Relaxed structures from a DFT study of these cases:
- butyltrihydroxysilane adsorbed on bare TiN(100)
- the reaction Si(nBu)(OH)3 → C4H11O3Si* + H* (by O-H scission, with the H going to the surface's N; Si(nBu)(OH)3 = butyltrihydroxysilane) on bare TiN(100)
- the reaction Si(nBu)(OH)3 → Si(nBu)(OH)2* + OH* (Si(nBu)(OH)3 = butyltrihydroxysilane) on bare TiN(100)

They can include metastable forms and reference structures, such as a clean host or a free molecule. Learned potentials proposed many of the starting structures, and made any amorphous part.

A slab (C4H12N52O3SiTi52), relaxed in r2SCAN+rVV10 with the first 52 atoms held:
124
Lattice="10.77 0 0 0 10.77 0 0 0 30" pbc="T T F"
N 0 0 6
Ti 2.071 0.414 6
N 4.142 0.828 6
Ti 6.214 1.243 6
N 8.285 1.657 6
Ti 10.356 2.071 6
N 1.657 2.485 6
Ti 3.728 2.9 6
N 5.799 3.314 6
Ti 7.87 3.728 6
N 9.942 4.142 6
Ti 1.243 4.557 6
N 3.314 4.971 6
Ti 5.385 5.385 6
N 7.456 5.799 6
Ti 9.527 6.214 6
N 0.828 6.628 6
Ti 2.9 7.042 6
N 4.971 7.456 6
Ti 7.042 7.87 6
N 9.113 8.285 6
Ti 0.414 8.699 6
N 2.485 9.113 6
Ti 4.557 9.527 6
N 6.628 9.942 6
Ti 8.699 10.356 6
Ti 0 0 8.112
N 2.071 0.414 8.112
Ti 4.142 0.828 8.112
N 6.214 1.243 8.112
Ti 8.285 1.657 8.112
N 10.356 2.071 8.112
Ti 1.657 2.485 8.112
N 3.728 2.9 8.112
Ti 5.799 3.314 8.112
N 7.87 3.728 8.112
Ti 9.942 4.142 8.112
N 1.243 4.557 8.112
Ti 3.314 4.971 8.112
N 5.385 5.385 8.112
Ti 7.456 5.799 8.112
N 9.527 6.214 8.112
Ti 0.828 6.628 8.112
N 2.9 7.042 8.112
Ti 4.971 7.456 8.112
N 7.042 7.87 8.112
Ti 9.113 8.285 8.112
N 0.414 8.699 8.112
Ti 2.485 9.113 8.112
N 4.557 9.527 8.112
Ti 6.628 9.942 8.112
N 8.699 10.356 8.112
Ti 2.074 0.415 10.214
N 4.143 0.827 10.235
Ti 6.218 1.228 10.223
N 8.286 1.657 10.235
Ti 10.36 2.068 10.214
N 1.656 2.485 10.232
Ti 3.724 2.9 10.212
N 5.799 3.313 10.235
Ti 7.868 3.746 10.225
N 9.94 4.145 10.237
Ti 1.238 4.553 10.212
N 3.317 4.971 10.235
Ti 5.402 5.4 10.236
Ti 9.502 6.228 10.239
N 0.825 6.627 10.238
Ti 2.91 7.045 10.228
N 4.973 7.458 10.232
Ti 0.398 8.696 10.233
N 2.486 9.114 10.235
Ti 4.582 9.522 10.235
Ti 8.686 10.331 10.237
N 10.767 10.768 10.239
N 7.454 5.805 10.252
Ti 7.042 7.871 10.263
N 9.11 8.283 10.255
N 6.632 9.937 10.252
Ti 0.01 0.022 12.23
Ti 4.121 0.832 12.228
Ti 8.3 1.686 12.222
Ti 1.657 2.484 12.228
Ti 5.785 3.286 12.224
Ti 9.963 4.139 12.229
Ti 3.305 4.946 12.225
Ti 0.855 6.613 12.227
Ti 4.867 7.439 12.237
Ti 2.46 9.125 12.229
Ti 7.474 5.686 12.319
Ti 9.225 8.301 12.31
Ti 6.602 10.057 12.316
N 2.072 0.421 12.387
N 6.206 1.26 12.397
N 10.364 2.073 12.386
N 3.721 2.897 12.384
N 7.878 3.712 12.401
N 1.246 4.549 12.387
N 5.368 5.369 12.371
N 9.547 6.204 12.364
N 2.889 7.033 12.396
N 0.427 8.704 12.405
N 4.541 9.531 12.359
N 8.72 10.376 12.355
N 7.005 7.867 12.502
Si 7.068 7.907 14.271
O 7.419 6.112 14.421
O 6.896 9.679 14.415
H 4.822 6.894 14.614
O 8.755 8.135 14.589
H 7.754 10.086 14.577
H 6.697 5.612 14.811
H 9.167 7.292 14.811
H 4.47 9.523 14.788
H 2.706 7.739 15.089
C 5.413 7.627 15.203
H 2.106 10.172 15.23
C 4.503 8.793 15.599
C 3.075 8.357 15.918
H 5.656 7.039 16.101
C 2.136 9.539 16.124
H 1.115 9.215 16.332
H 4.936 9.321 16.455
H 3.068 7.709 16.802
H 2.467 10.167 16.955

A slab (C4H12N52O3SiTi52), relaxed in r2SCAN+rVV10 with the first 52 atoms held:
124
Lattice="10.77 0 0 0 10.77 0 0 0 30" pbc="T T F"
N 0 0 6
Ti 2.071 0.414 6
N 4.142 0.828 6
Ti 6.214 1.243 6
N 8.285 1.657 6
Ti 10.356 2.071 6
N 1.657 2.485 6
Ti 3.728 2.9 6
N 5.799 3.314 6
Ti 7.87 3.728 6
N 9.942 4.142 6
Ti 1.243 4.557 6
N 3.314 4.971 6
Ti 5.385 5.385 6
N 7.456 5.799 6
Ti 9.527 6.214 6
N 0.828 6.628 6
Ti 2.9 7.042 6
N 4.971 7.456 6
Ti 7.042 7.87 6
N 9.113 8.285 6
Ti 0.414 8.699 6
N 2.485 9.113 6
Ti 4.557 9.527 6
N 6.628 9.942 6
Ti 8.699 10.356 6
Ti 0 0 8.112
N 2.071 0.414 8.112
Ti 4.142 0.828 8.112
N 6.214 1.243 8.112
Ti 8.285 1.657 8.112
N 10.356 2.071 8.112
Ti 1.657 2.485 8.112
N 3.728 2.9 8.112
Ti 5.799 3.314 8.112
N 7.87 3.728 8.112
Ti 9.942 4.142 8.112
N 1.243 4.557 8.112
Ti 3.314 4.971 8.112
N 5.385 5.385 8.112
Ti 7.456 5.799 8.112
N 9.527 6.214 8.112
Ti 0.828 6.628 8.112
N 2.9 7.042 8.112
Ti 4.971 7.456 8.112
N 7.042 7.87 8.112
Ti 9.113 8.285 8.112
N 0.414 8.699 8.112
Ti 2.485 9.113 8.112
N 4.557 9.527 8.112
Ti 6.628 9.942 8.112
N 8.699 10.356 8.112
Ti 2.054 0.398 10.237
N 4.139 0.829 10.232
Ti 6.218 1.246 10.214
N 8.288 1.653 10.236
Ti 10.36 2.049 10.227
N 1.657 2.488 10.237
Ti 3.73 2.9 10.212
N 5.8 3.314 10.232
Ti 7.868 3.731 10.212
N 9.941 4.143 10.236
Ti 1.238 4.577 10.228
N 3.311 4.973 10.236
Ti 5.38 5.383 10.212
N 7.46 5.8 10.236
Ti 9.542 6.239 10.232
Ti 2.873 7.047 10.233
N 4.971 7.455 10.232
Ti 7.063 7.873 10.232
N 2.48 9.111 10.239
Ti 4.546 9.525 10.22
N 6.632 9.942 10.234
Ti 8.727 10.34 10.236
N 0.824 6.636 10.259
N 9.117 8.286 10.251
Ti 0.413 8.7 10.258
N 0.004 10.762 10.254
Ti 4.15 0.854 12.219
Ti 8.263 1.659 12.227
Ti 1.671 2.513 12.226
Ti 5.799 3.314 12.227
Ti 9.927 4.116 12.221
Ti 3.333 4.97 12.229
Ti 7.448 5.774 12.226
Ti 5 7.443 12.22
Ti 2.593 9.126 12.244
Ti 6.601 9.955 12.221
Ti 10.756 0.108 12.327
N 9.505 6.194 12.347
Ti 0.845 6.527 12.337
Ti 9.002 8.261 12.308
N 8.674 10.36 12.349
N 2.09 0.431 12.378
N 6.21 1.249 12.389
N 10.348 2.087 12.4
N 3.735 2.903 12.384
N 7.863 3.725 12.384
N 1.248 4.543 12.402
N 5.386 5.378 12.385
N 2.921 7.036 12.362
N 7.029 7.864 12.399
N 4.57 9.534 12.371
N 0.47 8.715 12.613
O 0.585 6.889 14.399
Si 0.248 8.677 14.382
O 10.67 10.485 14.401
O 9.347 8.369 14.594
H 3.03 9.822 14.612
H 10.605 6.384 14.73
H 3.149 8.057 14.717
H 8.885 9.182 14.83
H 0.529 0.217 14.923
H 5.661 8.324 15.242
H 5.507 10.081 15.177
C 2.926 8.962 15.298
C 1.486 8.887 15.813
C 5.403 9.209 15.832
C 3.985 9.115 16.386
H 1.271 9.777 16.417
H 1.397 8.024 16.479
H 6.139 9.299 16.633
H 3.76 10.006 16.982
H 3.91 8.262 17.069

A slab (C4H12N52O3SiTi52), relaxed in r2SCAN+rVV10 with the first 52 atoms held:
124
Lattice="10.77 0 0 0 10.77 0 0 0 30" pbc="T T F"
N 0 0 6
Ti 2.071 0.414 6
N 4.142 0.828 6
Ti 6.214 1.243 6
N 8.285 1.657 6
Ti 10.356 2.071 6
N 1.657 2.485 6
Ti 3.728 2.9 6
N 5.799 3.314 6
Ti 7.87 3.728 6
N 9.942 4.142 6
Ti 1.243 4.557 6
N 3.314 4.971 6
Ti 5.385 5.385 6
N 7.456 5.799 6
Ti 9.527 6.214 6
N 0.828 6.628 6
Ti 2.9 7.042 6
N 4.971 7.456 6
Ti 7.042 7.87 6
N 9.113 8.285 6
Ti 0.414 8.699 6
N 2.485 9.113 6
Ti 4.557 9.527 6
N 6.628 9.942 6
Ti 8.699 10.356 6
Ti 0 0 8.112
N 2.071 0.414 8.112
Ti 4.142 0.828 8.112
N 6.214 1.243 8.112
Ti 8.285 1.657 8.112
N 10.356 2.071 8.112
Ti 1.657 2.485 8.112
N 3.728 2.9 8.112
Ti 5.799 3.314 8.112
N 7.87 3.728 8.112
Ti 9.942 4.142 8.112
N 1.243 4.557 8.112
Ti 3.314 4.971 8.112
N 5.385 5.385 8.112
Ti 7.456 5.799 8.112
N 9.527 6.214 8.112
Ti 0.828 6.628 8.112
N 2.9 7.042 8.112
Ti 4.971 7.456 8.112
N 7.042 7.87 8.112
Ti 9.113 8.285 8.112
N 0.414 8.699 8.112
Ti 2.485 9.113 8.112
N 4.557 9.527 8.112
Ti 6.628 9.942 8.112
N 8.699 10.356 8.112
N 0 0 10.24
Ti 2.054 0.413 10.238
N 4.141 0.828 10.245
Ti 6.226 1.244 10.228
N 8.285 1.658 10.24
Ti 10.346 2.056 10.235
N 1.655 2.484 10.243
Ti 3.733 2.898 10.223
N 5.801 3.313 10.241
Ti 7.872 3.715 10.24
N 9.943 4.139 10.241
Ti 1.247 4.554 10.221
N 3.316 4.97 10.239
Ti 5.388 5.385 10.227
N 7.458 5.796 10.242
Ti 9.526 6.217 10.222
N 0.828 6.63 10.239
Ti 2.899 7.043 10.225
N 4.971 7.457 10.24
Ti 7.043 7.873 10.226
N 9.112 8.289 10.236
Ti 0.411 8.711 10.229
N 2.484 9.115 10.241
Ti 4.554 9.529 10.223
N 6.63 9.943 10.239
Ti 8.711 10.371 10.249
Ti 4.143 0.829 12.237
Ti 1.664 2.493 12.232
Ti 5.795 3.315 12.237
Ti 9.95 4.154 12.226
Ti 3.314 4.973 12.235
Ti 7.456 5.799 12.235
Ti 0.833 6.629 12.23
Ti 4.97 7.455 12.234
Ti 9.113 8.275 12.231
Ti 2.489 9.111 12.235
Ti 6.619 9.938 12.228
Ti 8.272 1.653 12.291
Ti -0.001 10.761 12.295
N 2.076 0.418 12.412
N 6.201 1.239 12.381
N 10.364 2.089 12.362
N 3.729 2.903 12.392
N 7.873 3.735 12.413
N 1.246 4.559 12.392
N 5.385 5.386 12.395
N 9.53 6.214 12.39
N 2.901 7.042 12.393
N 7.04 7.868 12.393
N 0.418 8.687 12.376
N 4.556 9.526 12.393
N 8.692 10.345 12.395
O 10.672 0.071 14.569
O 8.403 1.653 14.603
H 8.677 2.573 14.717
H 9.486 8.285 14.754
H 0.727 0.474 14.865
H 7.427 9.778 14.864
H 9.247 5.759 15.027
H 7.229 7.265 15.087
Si 9.291 0.487 15.379
C 8.197 9.791 15.644
C 8.916 8.439 15.685
C 7.965 7.267 15.9
C 8.689 5.927 15.953
H 7.983 5.101 16.077
H 9.68 8.443 16.472
H 7.657 9.947 16.587
O 9.906 1.131 16.758
H 9.399 5.892 16.784
H 7.402 7.427 16.827
H 9.299 1.44 17.433

A slab (C4H12N52O3SiTi52), relaxed in r2SCAN+rVV10 with the first 52 atoms held:
124
Lattice="10.77 0 0 0 10.77 0 0 0 30" pbc="T T F"
N 0 0 6
Ti 2.071 0.414 6
N 4.142 0.828 6
Ti 6.214 1.243 6
N 8.285 1.657 6
Ti 10.356 2.071 6
N 1.657 2.485 6
Ti 3.728 2.9 6
N 5.799 3.314 6
Ti 7.87 3.728 6
N 9.942 4.142 6
Ti 1.243 4.557 6
N 3.314 4.971 6
Ti 5.385 5.385 6
N 7.456 5.799 6
Ti 9.527 6.214 6
N 0.828 6.628 6
Ti 2.9 7.042 6
N 4.971 7.456 6
Ti 7.042 7.87 6
N 9.113 8.285 6
Ti 0.414 8.699 6
N 2.485 9.113 6
Ti 4.557 9.527 6
N 6.628 9.942 6
Ti 8.699 10.356 6
Ti 0 0 8.112
N 2.071 0.414 8.112
Ti 4.142 0.828 8.112
N 6.214 1.243 8.112
Ti 8.285 1.657 8.112
N 10.356 2.071 8.112
Ti 1.657 2.485 8.112
N 3.728 2.9 8.112
Ti 5.799 3.314 8.112
N 7.87 3.728 8.112
Ti 9.942 4.142 8.112
N 1.243 4.557 8.112
Ti 3.314 4.971 8.112
N 5.385 5.385 8.112
Ti 7.456 5.799 8.112
N 9.527 6.214 8.112
Ti 0.828 6.628 8.112
N 2.9 7.042 8.112
Ti 4.971 7.456 8.112
N 7.042 7.87 8.112
Ti 9.113 8.285 8.112
N 0.414 8.699 8.112
Ti 2.485 9.113 8.112
N 4.557 9.527 8.112
Ti 6.628 9.942 8.112
N 8.699 10.356 8.112
Ti 2.071 0.412 10.226
N 4.142 0.827 10.24
Ti 6.213 1.242 10.224
N 8.285 1.654 10.24
Ti 10.357 2.068 10.222
N 1.656 2.488 10.241
Ti 3.726 2.899 10.226
N 5.798 3.314 10.239
Ti 7.868 3.731 10.22
N 9.94 4.145 10.241
Ti 1.24 4.57 10.24
N 3.312 4.972 10.241
Ti 5.379 5.387 10.223
N 7.458 5.801 10.243
Ti 9.537 6.229 10.234
N 0.828 6.628 10.24
Ti 2.886 7.04 10.228
N 4.972 7.456 10.245
Ti 7.059 7.873 10.238
N 9.114 8.284 10.24
N 2.483 9.111 10.239
Ti 4.56 9.525 10.223
N 6.63 9.941 10.241
Ti 8.703 10.343 10.23
N 0.001 10.766 10.236
Ti 0.403 8.685 10.25
Ti 0.001 0.009 12.231
Ti 4.143 0.83 12.234
Ti 8.28 1.656 12.231
Ti 1.658 2.486 12.235
Ti 5.799 3.311 12.234
Ti 9.932 4.132 12.226
Ti 3.318 4.969 12.237
Ti 7.449 5.791 12.232
Ti 4.97 7.456 12.237
Ti 2.495 9.117 12.229
Ti 6.625 9.944 12.236
Ti 0.842 6.633 12.291
Ti 9.115 8.292 12.295
N 2.073 0.417 12.393
N 6.212 1.243 12.393
N 10.353 2.07 12.389
N 3.728 2.899 12.394
N 7.867 3.725 12.392
N 1.24 4.549 12.412
N 5.384 5.382 12.392
N 9.519 6.196 12.362
N 2.912 7.046 12.381
N 7.037 7.867 12.413
N 0.422 8.709 12.396
N 4.558 9.529 12.393
N 8.695 10.368 12.375
O 0.704 6.62 14.603
O 9.213 8.217 14.569
H 0.42 5.701 14.702
H 10.443 10.765 14.753
H 8.387 7.813 14.862
H 1.706 9.236 14.878
H 10.734 2.514 15.007
H 1.95 0.968 15.097
Si 10.589 7.787 15.38
C 0.929 9.239 15.653
C 0.235 10.604 15.686
C 1.207 0.987 15.904
C 0.512 2.342 15.939
H 1.234 3.154 16.062
H 10.236 10.615 16.469
H 1.46 9.075 16.6
H 1.758 0.821 16.837
H 10.565 2.399 16.762
O 9.964 7.142 16.755
H 10.564 6.805 17.421

A slab (C4H12N52O3SiTi52), relaxed in r2SCAN+rVV10 with the first 52 atoms held:
124
Lattice="10.77 0 0 0 10.77 0 0 0 30" pbc="T T F"
N 0 0 6
Ti 2.071 0.414 6
N 4.142 0.828 6
Ti 6.214 1.243 6
N 8.285 1.657 6
Ti 10.356 2.071 6
N 1.657 2.485 6
Ti 3.728 2.9 6
N 5.799 3.314 6
Ti 7.87 3.728 6
N 9.942 4.142 6
Ti 1.243 4.557 6
N 3.314 4.971 6
Ti 5.385 5.385 6
N 7.456 5.799 6
Ti 9.527 6.214 6
N 0.828 6.628 6
Ti 2.9 7.042 6
N 4.971 7.456 6
Ti 7.042 7.87 6
N 9.113 8.285 6
Ti 0.414 8.699 6
N 2.485 9.113 6
Ti 4.557 9.527 6
N 6.628 9.942 6
Ti 8.699 10.356 6
Ti 0 0 8.112
N 2.071 0.414 8.112
Ti 4.142 0.828 8.112
N 6.214 1.243 8.112
Ti 8.285 1.657 8.112
N 10.356 2.071 8.112
Ti 1.657 2.485 8.112
N 3.728 2.9 8.112
Ti 5.799 3.314 8.112
N 7.87 3.728 8.112
Ti 9.942 4.142 8.112
N 1.243 4.557 8.112
Ti 3.314 4.971 8.112
N 5.385 5.385 8.112
Ti 7.456 5.799 8.112
N 9.527 6.214 8.112
Ti 0.828 6.628 8.112
N 2.9 7.042 8.112
Ti 4.971 7.456 8.112
N 7.042 7.87 8.112
Ti 9.113 8.285 8.112
N 0.414 8.699 8.112
Ti 2.485 9.113 8.112
N 4.557 9.527 8.112
Ti 6.628 9.942 8.112
N 8.699 10.356 8.112
N 0.002 0.002 10.237
Ti 6.196 1.24 10.231
N 8.285 1.658 10.235
Ti 10.381 2.067 10.236
Ti 3.714 2.875 10.237
N 5.796 3.312 10.237
Ti 7.873 3.73 10.212
N 9.943 4.141 10.236
Ti 1.247 4.541 10.223
N 3.315 4.97 10.235
Ti 5.389 5.381 10.213
N 7.456 5.799 10.232
Ti 9.524 6.214 10.213
N 0.828 6.626 10.235
Ti 2.897 7.059 10.225
N 4.969 7.459 10.236
Ti 7.038 7.868 10.212
N 9.116 8.285 10.236
Ti 0.432 8.713 10.236
Ti 4.532 9.541 10.237
N 6.625 9.941 10.237
Ti 8.709 10.358 10.226
Ti 2.071 0.414 10.262
N 4.139 0.826 10.253
N 1.66 2.481 10.254
N 2.484 9.118 10.25
Ti 8.259 1.67 12.227
Ti 5.808 3.337 12.228
Ti 9.918 4.146 12.23
Ti 3.33 4.999 12.222
Ti 7.456 5.799 12.227
Ti 0.813 6.6 12.224
Ti 4.994 7.452 12.228
Ti 9.105 8.261 12.226
Ti 6.655 9.928 12.226
Ti 10.66 10.755 12.241
Ti 4.256 0.846 12.305
Ti 1.628 2.6 12.321
Ti 2.506 8.996 12.315
N 6.227 1.249 12.404
N 10.338 2.077 12.368
N 3.748 2.919 12.356
N 7.869 3.735 12.385
N 1.235 4.573 12.396
N 5.393 5.387 12.384
N 9.52 6.212 12.386
N 2.908 7.024 12.4
N 7.045 7.863 12.387
N 0.398 8.685 12.374
N 4.579 9.518 12.36
N 8.687 10.348 12.4
N 2.041 0.406 12.487
Si 2.106 0.43 14.247
O 1.903 2.206 14.423
O 2.482 9.416 14.426
O 3.788 0.687 14.574
H 2.751 2.626 14.606
H 1.755 8.923 14.815
H 4.211 10.622 14.805
H 10.557 1.034 14.917
H 10.704 10.04 14.86
C 0.45 0.197 15.158
C 0.644 0.168 16.684
H 1.132 1.097 16.999
H 1.324 10.124 16.967
H 9.617 9.848 17.128
H 9.427 0.819 17.163
C 10.104 0.007 17.448
C 10.299 10.767 18.957
H 10.754 0.93 19.298
H 0.187 9.95 19.263
H 9.352 10.646 19.485

A slab (C4H12N52O3SiTi52), relaxed in r2SCAN+rVV10 with the first 52 atoms held:
124
Lattice="10.77 0 0 0 10.77 0 0 0 30" pbc="T T F"
N 0 0 6
Ti 2.071 0.414 6
N 4.142 0.828 6
Ti 6.214 1.243 6
N 8.285 1.657 6
Ti 10.356 2.071 6
N 1.657 2.485 6
Ti 3.728 2.9 6
N 5.799 3.314 6
Ti 7.87 3.728 6
N 9.942 4.142 6
Ti 1.243 4.557 6
N 3.314 4.971 6
Ti 5.385 5.385 6
N 7.456 5.799 6
Ti 9.527 6.214 6
N 0.828 6.628 6
Ti 2.9 7.042 6
N 4.971 7.456 6
Ti 7.042 7.87 6
N 9.113 8.285 6
Ti 0.414 8.699 6
N 2.485 9.113 6
Ti 4.557 9.527 6
N 6.628 9.942 6
Ti 8.699 10.356 6
Ti 0 0 8.112
N 2.071 0.414 8.112
Ti 4.142 0.828 8.112
N 6.214 1.243 8.112
Ti 8.285 1.657 8.112
N 10.356 2.071 8.112
Ti 1.657 2.485 8.112
N 3.728 2.9 8.112
Ti 5.799 3.314 8.112
N 7.87 3.728 8.112
Ti 9.942 4.142 8.112
N 1.243 4.557 8.112
Ti 3.314 4.971 8.112
N 5.385 5.385 8.112
Ti 7.456 5.799 8.112
N 9.527 6.214 8.112
Ti 0.828 6.628 8.112
N 2.9 7.042 8.112
Ti 4.971 7.456 8.112
N 7.042 7.87 8.112
Ti 9.113 8.285 8.112
N 0.414 8.699 8.112
Ti 2.485 9.113 8.112
N 4.557 9.527 8.112
Ti 6.628 9.942 8.112
N 8.699 10.356 8.112
N 0.003 0.001 10.241
Ti 2.087 0.404 10.235
N 4.141 0.827 10.236
Ti 6.201 1.238 10.246
N 8.281 1.655 10.245
Ti 10.356 2.073 10.223
N 1.657 2.484 10.242
Ti 3.73 2.886 10.227
N 5.798 3.311 10.242
Ti 7.87 3.726 10.225
N 9.942 4.143 10.24
Ti 1.243 4.562 10.222
N 3.314 4.971 10.242
Ti 5.384 5.38 10.224
N 7.456 5.799 10.239
Ti 9.529 6.216 10.227
N 0.83 6.63 10.241
Ti 2.897 7.057 10.228
N 4.97 7.457 10.238
Ti 7.041 7.872 10.226
N 9.117 8.286 10.24
Ti 0.428 8.702 10.24
N 2.486 9.114 10.242
Ti 4.543 9.535 10.24
N 6.624 9.94 10.234
Ti 8.697 10.355 10.224
Ti -0.001 0.008 12.228
Ti 8.29 1.66 12.239
Ti 1.65 2.495 12.232
Ti 5.799 3.322 12.237
Ti 9.94 4.144 12.235
Ti 3.313 4.969 12.232
Ti 7.459 5.799 12.233
Ti 0.83 6.625 12.237
Ti 4.974 7.441 12.226
Ti 9.12 8.284 12.234
Ti 6.639 9.93 12.225
Ti 4.119 0.836 12.28
Ti 2.491 9.105 12.3
N 2.058 0.428 12.369
N 6.218 1.242 12.431
N 10.352 2.075 12.395
N 3.723 2.908 12.382
N 7.871 3.73 12.392
N 1.241 4.559 12.392
N 5.387 5.382 12.395
N 9.528 6.214 12.396
N 2.905 7.031 12.381
N 7.045 7.869 12.39
N 0.411 8.701 12.41
N 4.571 9.514 12.369
N 8.701 10.357 12.389
H 5.249 0.837 14.467
O 4.299 0.66 14.586
O 2.612 9.292 14.575
H 6.851 9.967 14.748
H 5.166 8.063 14.884
H 1.722 9.447 14.91
H 9.295 9.49 14.914
H 7.601 7.622 15.077
Si 3.848 10.047 15.385
C 5.222 8.84 15.657
C 6.635 9.426 15.686
C 9.122 8.943 15.848
H 9.876 8.156 15.924
C 7.713 8.364 15.875
H 6.718 10.183 16.477
H 5.015 8.331 16.605
H 9.281 9.644 16.672
H 7.537 7.839 16.82
O 3.227 10.523 16.823
H 3.044 0.689 16.927

A slab (C4H12N52O3SiTi52), relaxed in r2SCAN+rVV10 with the first 52 atoms held:
124
Lattice="10.77 0 0 0 10.77 0 0 0 30" pbc="T T F"
N 0 0 6
Ti 2.071 0.414 6
N 4.142 0.828 6
Ti 6.214 1.243 6
N 8.285 1.657 6
Ti 10.356 2.071 6
N 1.657 2.485 6
Ti 3.728 2.9 6
N 5.799 3.314 6
Ti 7.87 3.728 6
N 9.942 4.142 6
Ti 1.243 4.557 6
N 3.314 4.971 6
Ti 5.385 5.385 6
N 7.456 5.799 6
Ti 9.527 6.214 6
N 0.828 6.628 6
Ti 2.9 7.042 6
N 4.971 7.456 6
Ti 7.042 7.87 6
N 9.113 8.285 6
Ti 0.414 8.699 6
N 2.485 9.113 6
Ti 4.557 9.527 6
N 6.628 9.942 6
Ti 8.699 10.356 6
Ti 0 0 8.112
N 2.071 0.414 8.112
Ti 4.142 0.828 8.112
N 6.214 1.243 8.112
Ti 8.285 1.657 8.112
N 10.356 2.071 8.112
Ti 1.657 2.485 8.112
N 3.728 2.9 8.112
Ti 5.799 3.314 8.112
N 7.87 3.728 8.112
Ti 9.942 4.142 8.112
N 1.243 4.557 8.112
Ti 3.314 4.971 8.112
N 5.385 5.385 8.112
Ti 7.456 5.799 8.112
N 9.527 6.214 8.112
Ti 0.828 6.628 8.112
N 2.9 7.042 8.112
Ti 4.971 7.456 8.112
N 7.042 7.87 8.112
Ti 9.113 8.285 8.112
N 0.414 8.699 8.112
Ti 2.485 9.113 8.112
N 4.557 9.527 8.112
Ti 6.628 9.942 8.112
N 8.699 10.356 8.112
N 0 0.001 10.232
Ti 2.068 0.421 10.217
N 4.14 0.831 10.236
Ti 6.209 1.258 10.22
N 8.284 1.659 10.237
Ti 10.355 2.07 10.217
N 1.662 2.489 10.232
Ti 3.748 2.923 10.238
Ti 7.84 3.725 10.227
N 9.941 4.142 10.237
Ti 1.266 4.558 10.235
Ti 5.38 5.368 10.223
N 7.454 5.797 10.238
Ti 9.525 6.213 10.225
N 0.83 6.628 10.238
Ti 2.91 7.024 10.236
N 4.973 7.451 10.239
Ti 7.039 7.865 10.228
N 9.113 8.287 10.235
Ti 0.416 8.703 10.216
N 2.486 9.112 10.237
Ti 4.557 9.523 10.228
N 6.627 9.946 10.234
Ti 8.7 10.358 10.217
N 5.798 3.313 10.287
N 3.319 4.972 10.253
Ti 4.124 0.801 12.228
Ti 8.31 1.656 12.231
Ti 1.639 2.462 12.228
Ti 9.964 4.136 12.225
Ti 7.558 5.818 12.221
Ti 0.803 6.644 12.23
Ti 4.959 7.561 12.225
Ti 9.116 8.305 12.23
Ti 2.468 9.117 12.23
Ti 6.64 9.961 12.227
Ti -0.001 10.768 12.229
N 3.713 2.882 12.335
Ti 3.205 4.957 12.314
N 2.064 0.412 12.378
N 6.222 1.224 12.385
N 10.354 2.066 12.379
Ti 5.83 3.179 12.439
N 7.884 3.73 12.363
N 1.225 4.552 12.397
N 9.536 6.221 12.404
N 2.895 7.053 12.393
N 7.046 7.876 12.39
N 0.412 8.705 12.39
N 4.551 9.537 12.407
N 8.705 10.356 12.387
N 5.399 5.445 12.451
H 5.434 5.278 13.463
O 5.681 3.413 14.412
O 3.423 4.752 14.525
H 1.463 2.717 14.674
H 3.562 1.265 14.778
H 1.235 0.255 15.017
H 9.924 1.709 15.02
H 2.851 5.274 15.094
Si 4.362 3.545 15.286
C 3.331 2.011 15.551
C 1.818 2.231 15.6
C 1.015 0.956 15.833
C 10.286 1.211 15.925
H 9.724 0.282 16.042
H 1.575 2.956 16.388
H 3.661 1.564 16.495
H 1.371 0.475 16.75
H 10.048 1.855 16.775
O 4.621 4.128 16.804
H 5.377 4.707 16.91
